Relaxed structures from a DFT study of cyclo[C(CHCH)CHCHCHCHCH] adsorbed on Mo(111)

They can include metastable forms and reference structures, such as a clean host or a free molecule. Learned potentials proposed many of the starting structures, and made any amorphous part.

A slab (C8H7Mo84), relaxed in rev-vdW-DF2 with the first 42 atoms held:
99
Lattice="11.7814 0 0 -5.8907 10.203 0 0 0 25" pbc="T T F"
Mo 9.257 0.486 6
Mo 1.683 1.943 6
Mo 5.891 3.401 6
Mo -1.683 4.859 6
Mo 2.525 6.316 6
Mo 6.732 7.774 6
Mo -0.841 9.231 6
Mo 6.732 0.972 6.909
Mo -0.841 2.429 6.909
Mo 3.366 3.887 6.909
Mo 7.574 5.344 6.909
Mo 0 6.802 6.909
Mo 4.208 8.26 6.909
Mo -3.366 9.717 6.909
Mo 0 0 7.818
Mo 4.208 1.458 7.818
Mo 8.415 2.915 7.818
Mo 0.842 4.373 7.818
Mo 5.049 5.83 7.818
Mo -2.525 7.288 7.818
Mo 1.683 8.745 7.818
Mo 9.257 0.486 8.727
Mo 1.683 1.943 8.727
Mo 5.891 3.401 8.727
Mo -1.683 4.859 8.727
Mo 2.525 6.316 8.727
Mo 6.732 7.774 8.727
Mo -0.841 9.231 8.727
Mo 6.732 0.972 9.636
Mo -0.841 2.429 9.636
Mo 3.366 3.887 9.636
Mo 7.574 5.344 9.636
Mo 0 6.802 9.636
Mo 4.208 8.26 9.636
Mo -3.366 9.717 9.636
Mo 0 0 10.545
Mo 4.208 1.458 10.545
Mo 8.415 2.915 10.545
Mo 0.842 4.373 10.545
Mo 5.049 5.83 10.545
Mo -2.525 7.288 10.545
Mo 1.683 8.745 10.545
Mo 9.257 0.484 11.471
Mo 1.675 1.936 11.469
Mo 5.899 3.405 11.473
Mo -1.69 4.857 11.461
Mo 2.531 6.317 11.465
Mo 6.73 7.777 11.476
Mo -0.845 9.229 11.457
Mo -0.001 6.791 12.34
Mo 6.731 0.971 12.395
Mo -0.846 2.41 12.384
Mo 3.373 3.882 12.39
Mo 7.581 5.352 12.409
Mo 4.207 8.264 12.413
Mo -3.378 9.71 12.354
Mo 4.178 1.435 13.259
Mo 8.396 2.908 13.309
Mo 0.832 4.377 13.28
Mo 5.052 5.843 13.314
Mo -2.53 7.308 13.316
Mo 1.671 8.73 13.299
Mo -5.878 10.186 13.326
Mo -0.848 9.264 14.127
Mo 1.702 1.952 14.208
Mo -1.703 4.844 14.224
Mo 2.526 6.34 14.243
Mo 9.238 0.453 14.265
Mo 5.867 3.377 14.265
Mo 6.748 7.768 14.281
Mo 6.723 0.94 15.049
Mo -0.846 2.398 15.008
Mo 3.351 3.916 15.018
Mo -0.008 6.783 15
Mo 7.605 5.364 15.056
Mo 4.175 8.283 15.072
Mo -3.375 9.686 15.148
Mo 0.825 4.325 15.724
Mo 5.067 5.839 15.745
Mo 8.428 2.909 15.751
Mo 5.867 10.186 15.803
Mo 4.234 1.603 15.858
Mo -2.36 7.262 15.876
Mo 1.471 8.758 15.881
C -0.283 7.529 17.03
C -2.637 9.204 17.252
C -3.84 10.082 17.343
C -0.177 8.86 17.589
C -1.308 9.77 17.573
C 2.311 1.273 17.688
H 1.455 1.952 17.736
H 0.206 6.762 17.663
H -2.792 8.195 17.739
H -4.726 9.62 17.835
C 4.711 0.901 18.032
C 3.555 1.74 18.112
H 5.675 1.245 18.411
H 0.499 9.024 18.447
H 3.646 2.761 18.487

A slab (C8H7Mo84), relaxed in rev-vdW-DF2 with the first 42 atoms held:
99
Lattice="11.7814 0 0 -5.8907 10.203 0 0 0 25" pbc="T T F"
Mo 9.257 0.486 6
Mo 1.683 1.943 6
Mo 5.891 3.401 6
Mo -1.683 4.859 6
Mo 2.525 6.316 6
Mo 6.732 7.774 6
Mo -0.841 9.231 6
Mo 6.732 0.972 6.909
Mo -0.841 2.429 6.909
Mo 3.366 3.887 6.909
Mo 7.574 5.344 6.909
Mo 0 6.802 6.909
Mo 4.208 8.26 6.909
Mo -3.366 9.717 6.909
Mo 0 0 7.818
Mo 4.208 1.458 7.818
Mo 8.415 2.915 7.818
Mo 0.842 4.373 7.818
Mo 5.049 5.83 7.818
Mo -2.525 7.288 7.818
Mo 1.683 8.745 7.818
Mo 9.257 0.486 8.727
Mo 1.683 1.943 8.727
Mo 5.891 3.401 8.727
Mo -1.683 4.859 8.727
Mo 2.525 6.316 8.727
Mo 6.732 7.774 8.727
Mo -0.841 9.231 8.727
Mo 6.732 0.972 9.636
Mo -0.841 2.429 9.636
Mo 3.366 3.887 9.636
Mo 7.574 5.344 9.636
Mo 0 6.802 9.636
Mo 4.208 8.26 9.636
Mo -3.366 9.717 9.636
Mo 0 0 10.545
Mo 4.208 1.458 10.545
Mo 8.415 2.915 10.545
Mo 0.842 4.373 10.545
Mo 5.049 5.83 10.545
Mo -2.525 7.288 10.545
Mo 1.683 8.745 10.545
Mo 9.255 0.488 11.467
Mo 1.681 1.942 11.473
Mo 5.88 3.401 11.463
Mo -1.673 4.858 11.467
Mo 2.516 6.311 11.467
Mo 6.734 7.771 11.456
Mo -0.842 9.24 11.47
Mo 4.201 8.258 12.332
Mo 6.724 0.975 12.392
Mo -0.834 2.419 12.401
Mo 3.356 3.883 12.395
Mo 7.576 5.33 12.365
Mo 0.003 6.806 12.401
Mo -3.366 9.727 12.388
Mo 4.218 1.46 13.323
Mo 8.414 2.924 13.265
Mo 0.813 4.338 13.323
Mo 5.033 5.85 13.3
Mo -2.515 7.286 13.297
Mo 1.674 8.751 13.293
Mo 5.881 10.189 13.306
Mo 9.246 0.509 14.148
Mo 5.871 3.42 14.217
Mo -1.691 4.833 14.225
Mo 2.49 6.301 14.242
Mo 6.757 7.774 14.157
Mo 1.655 1.929 14.283
Mo -0.826 9.242 14.27
Mo 3.37 3.908 15.038
Mo 7.55 5.351 15.001
Mo -0.004 6.806 15.038
Mo 4.178 8.226 15.036
Mo -3.376 9.692 15.025
Mo 6.751 1.004 15.133
Mo -0.891 2.322 15.179
Mo -2.523 7.268 15.741
Mo 4.151 1.49 15.758
Mo 8.316 3.019 15.828
Mo 0.846 4.367 15.755
Mo 5.079 5.865 15.783
Mo 1.737 8.798 15.808
Mo 5.942 10.003 15.875
C 5.039 8.299 17.003
C 10.214 0.833 17.19
C 3.668 8.626 17.407
C 3.262 10.011 17.388
C 7.775 0.192 17.505
C 9.853 2.224 17.521
C 7.437 1.625 17.607
H 5.594 7.526 17.579
H 11.133 0.517 17.77
C 8.509 2.543 17.928
H -1.136 2.858 17.933
H 6.458 1.866 18.031
H 3.055 7.915 17.986
H 1.21 9.706 18.048
H 8.313 3.442 18.518

A slab (C8H7Mo84), relaxed in rev-vdW-DF2 with the first 42 atoms held:
99
Lattice="11.7814 0 0 -5.8907 10.203 0 0 0 25" pbc="T T F"
Mo 9.257 0.486 6
Mo 1.683 1.943 6
Mo 5.891 3.401 6
Mo -1.683 4.859 6
Mo 2.525 6.316 6
Mo 6.732 7.774 6
Mo -0.841 9.231 6
Mo 6.732 0.972 6.909
Mo -0.841 2.429 6.909
Mo 3.366 3.887 6.909
Mo 7.574 5.344 6.909
Mo 0 6.802 6.909
Mo 4.208 8.26 6.909
Mo -3.366 9.717 6.909
Mo 0 0 7.818
Mo 4.208 1.458 7.818
Mo 8.415 2.915 7.818
Mo 0.842 4.373 7.818
Mo 5.049 5.83 7.818
Mo -2.525 7.288 7.818
Mo 1.683 8.745 7.818
Mo 9.257 0.486 8.727
Mo 1.683 1.943 8.727
Mo 5.891 3.401 8.727
Mo -1.683 4.859 8.727
Mo 2.525 6.316 8.727
Mo 6.732 7.774 8.727
Mo -0.841 9.231 8.727
Mo 6.732 0.972 9.636
Mo -0.841 2.429 9.636
Mo 3.366 3.887 9.636
Mo 7.574 5.344 9.636
Mo 0 6.802 9.636
Mo 4.208 8.26 9.636
Mo -3.366 9.717 9.636
Mo 0 0 10.545
Mo 4.208 1.458 10.545
Mo 8.415 2.915 10.545
Mo 0.842 4.373 10.545
Mo 5.049 5.83 10.545
Mo -2.525 7.288 10.545
Mo 1.683 8.745 10.545
Mo 9.256 0.488 11.467
Mo 1.684 1.94 11.474
Mo 5.886 3.4 11.466
Mo -1.678 4.856 11.459
Mo 2.518 6.318 11.469
Mo 6.73 7.774 11.461
Mo -0.84 9.233 11.469
Mo 6.734 0.974 12.401
Mo -0.843 2.421 12.394
Mo 3.363 3.884 12.404
Mo 7.565 5.346 12.351
Mo -0.003 6.806 12.392
Mo 4.2 8.257 12.388
Mo -3.369 9.705 12.405
Mo -0.004 0.006 13.295
Mo 4.204 1.454 13.312
Mo 8.414 2.921 13.299
Mo 0.848 4.363 13.303
Mo 5.043 5.823 13.292
Mo -2.531 7.281 13.281
Mo 1.662 8.746 13.308
Mo -1.651 4.859 14.138
Mo 1.671 1.948 14.239
Mo 5.915 3.384 14.239
Mo 2.499 6.299 14.237
Mo 6.728 7.782 14.247
Mo -0.88 9.228 14.247
Mo 9.23 0.487 14.254
Mo 6.737 0.986 15.045
Mo -0.873 2.421 15.041
Mo 3.385 3.877 15.037
Mo 7.571 5.351 15.013
Mo 4.187 8.25 15.009
Mo -3.373 9.696 15.047
Mo -0.028 6.806 15.053
Mo 4.218 1.451 15.747
Mo 5 5.856 15.735
Mo 1.675 8.786 15.744
Mo 5.871 10.161 15.732
Mo 8.462 3.103 15.824
Mo -2.527 7.126 15.845
Mo 0.815 4.37 15.968
C 8.559 5.086 17.015
C -2.009 5.754 17.532
H -1.513 3.044 17.736
C -0.595 3.646 17.706
C -0.707 5.073 17.661
H 7.697 5.256 17.692
C 0.508 5.82 17.8
H 0.443 6.915 17.812
C 0.661 3.005 17.901
H 0.708 1.915 17.956
C 1.843 3.768 18.024
C 1.76 5.183 17.985
H 2.663 5.789 18.072
H 2.807 3.276 18.17
H -2.18 6.42 18.403

A slab (C8H7Mo84), relaxed in rev-vdW-DF2 with the first 42 atoms held:
99
Lattice="11.7814 0 0 -5.8907 10.203 0 0 0 25" pbc="T T F"
Mo 9.257 0.486 6
Mo 1.683 1.943 6
Mo 5.891 3.401 6
Mo -1.683 4.859 6
Mo 2.525 6.316 6
Mo 6.732 7.774 6
Mo -0.841 9.231 6
Mo 6.732 0.972 6.909
Mo -0.841 2.429 6.909
Mo 3.366 3.887 6.909
Mo 7.574 5.344 6.909
Mo 0 6.802 6.909
Mo 4.208 8.26 6.909
Mo -3.366 9.717 6.909
Mo 0 0 7.818
Mo 4.208 1.458 7.818
Mo 8.415 2.915 7.818
Mo 0.842 4.373 7.818
Mo 5.049 5.83 7.818
Mo -2.525 7.288 7.818
Mo 1.683 8.745 7.818
Mo 9.257 0.486 8.727
Mo 1.683 1.943 8.727
Mo 5.891 3.401 8.727
Mo -1.683 4.859 8.727
Mo 2.525 6.316 8.727
Mo 6.732 7.774 8.727
Mo -0.841 9.231 8.727
Mo 6.732 0.972 9.636
Mo -0.841 2.429 9.636
Mo 3.366 3.887 9.636
Mo 7.574 5.344 9.636
Mo 0 6.802 9.636
Mo 4.208 8.26 9.636
Mo -3.366 9.717 9.636
Mo 0 0 10.545
Mo 4.208 1.458 10.545
Mo 8.415 2.915 10.545
Mo 0.842 4.373 10.545
Mo 5.049 5.83 10.545
Mo -2.525 7.288 10.545
Mo 1.683 8.745 10.545
Mo 9.258 0.484 11.464
Mo 1.677 1.947 11.473
Mo 5.884 3.399 11.464
Mo -1.685 4.857 11.46
Mo 2.529 6.315 11.473
Mo 6.732 7.776 11.464
Mo -0.839 9.23 11.468
Mo 6.732 0.958 12.393
Mo -0.841 2.429 12.407
Mo 3.36 3.882 12.386
Mo 7.574 5.337 12.395
Mo -0.013 6.792 12.373
Mo 4.21 8.258 12.373
Mo -3.372 9.72 12.396
Mo -0.009 0.021 13.31
Mo 4.2 1.462 13.303
Mo 8.403 2.908 13.271
Mo 0.826 4.392 13.3
Mo 5.075 5.822 13.307
Mo -2.528 7.283 13.276
Mo 1.664 8.722 13.305
Mo 9.236 0.487 14.237
Mo 5.903 3.39 14.242
Mo -1.686 4.836 14.172
Mo 2.538 6.285 14.185
Mo 6.747 7.779 14.241
Mo -0.856 9.233 14.242
Mo 1.655 1.995 14.27
Mo 6.722 0.926 15.029
Mo 3.381 3.891 15.026
Mo 4.214 8.259 14.986
Mo -3.377 9.741 15.017
Mo -0.859 2.432 15.109
Mo 7.593 5.328 15.118
Mo -0.048 6.82 15.117
Mo 4.195 1.454 15.745
Mo 8.395 2.846 15.774
Mo 5.048 5.842 15.754
Mo -2.548 7.28 15.773
Mo 1.722 8.673 15.782
Mo 5.874 10.169 15.758
Mo 0.858 4.426 15.898
C 1.319 6.65 16.842
H 2.385 6.973 17.018
C -2.936 5.737 17.542
C -1.56 6.201 17.53
C 9.655 3.344 17.623
C 8.57 4.309 17.573
C -0.748 3.824 17.672
C -0.482 5.217 17.663
C 0.899 5.676 17.776
H 7.625 4.017 18.049
H 0.01 3.158 18.106
H -3.673 6.369 18.053
H -1.359 7.141 18.068
H 9.45 2.411 18.166
H 1.557 5.265 18.553

A slab (C8H7Mo84), relaxed in rev-vdW-DF2 with the first 42 atoms held:
99
Lattice="11.7814 0 0 -5.8907 10.203 0 0 0 25" pbc="T T F"
Mo 9.257 0.486 6
Mo 1.683 1.943 6
Mo 5.891 3.401 6
Mo -1.683 4.859 6
Mo 2.525 6.316 6
Mo 6.732 7.774 6
Mo -0.841 9.231 6
Mo 6.732 0.972 6.909
Mo -0.841 2.429 6.909
Mo 3.366 3.887 6.909
Mo 7.574 5.344 6.909
Mo 0 6.802 6.909
Mo 4.208 8.26 6.909
Mo -3.366 9.717 6.909
Mo 0 0 7.818
Mo 4.208 1.458 7.818
Mo 8.415 2.915 7.818
Mo 0.842 4.373 7.818
Mo 5.049 5.83 7.818
Mo -2.525 7.288 7.818
Mo 1.683 8.745 7.818
Mo 9.257 0.486 8.727
Mo 1.683 1.943 8.727
Mo 5.891 3.401 8.727
Mo -1.683 4.859 8.727
Mo 2.525 6.316 8.727
Mo 6.732 7.774 8.727
Mo -0.841 9.231 8.727
Mo 6.732 0.972 9.636
Mo -0.841 2.429 9.636
Mo 3.366 3.887 9.636
Mo 7.574 5.344 9.636
Mo 0 6.802 9.636
Mo 4.208 8.26 9.636
Mo -3.366 9.717 9.636
Mo 0 0 10.545
Mo 4.208 1.458 10.545
Mo 8.415 2.915 10.545
Mo 0.842 4.373 10.545
Mo 5.049 5.83 10.545
Mo -2.525 7.288 10.545
Mo 1.683 8.745 10.545
Mo 9.256 0.478 11.468
Mo 1.683 1.947 11.465
Mo 5.884 3.399 11.462
Mo -1.684 4.859 11.471
Mo 2.518 6.314 11.466
Mo 6.734 7.775 11.464
Mo -0.838 9.228 11.468
Mo 6.729 0.971 12.361
Mo -0.847 2.431 12.395
Mo 3.358 3.874 12.361
Mo 7.568 5.342 12.397
Mo 0.006 6.8 12.39
Mo 4.206 8.25 12.389
Mo -3.362 9.717 12.389
Mo 4.219 1.458 13.286
Mo 8.388 2.882 13.266
Mo 0.851 4.364 13.312
Mo 5.034 5.831 13.289
Mo -2.527 7.274 13.301
Mo 1.674 8.773 13.321
Mo 5.887 10.196 13.298
Mo 9.256 0.514 14.21
Mo 1.69 1.939 14.249
Mo 5.881 3.415 14.159
Mo 2.547 6.319 14.225
Mo 6.729 7.775 14.239
Mo -0.847 9.233 14.247
Mo -1.708 4.825 14.265
Mo -0.839 2.414 15.027
Mo 7.524 5.36 15.04
Mo 0.023 6.802 15.021
Mo 4.192 8.254 15.033
Mo -3.361 9.712 15.018
Mo 3.37 3.906 15.092
Mo 6.731 0.943 15.155
Mo -2.522 7.28 15.737
Mo -5.874 10.189 15.738
Mo 4.193 1.477 15.788
Mo 8.422 2.998 15.843
Mo 0.802 4.388 15.758
Mo 1.689 8.688 15.803
Mo 5.009 5.851 15.862
C 4.025 4.516 17.191
C 7.133 0.476 17.366
C 5.802 1.106 17.422
C 5.653 2.542 17.527
C 4.315 3.119 17.489
C 8.26 1.323 17.743
C 6.855 3.351 17.653
H 4.973 0.451 17.758
H 3.204 4.951 17.793
H 1.27 9.642 17.794
H 9.213 0.848 17.976
C 8.069 2.685 18.034
H 6.702 4.384 17.975
H 3.568 2.546 18.071
H 8.876 3.255 18.508
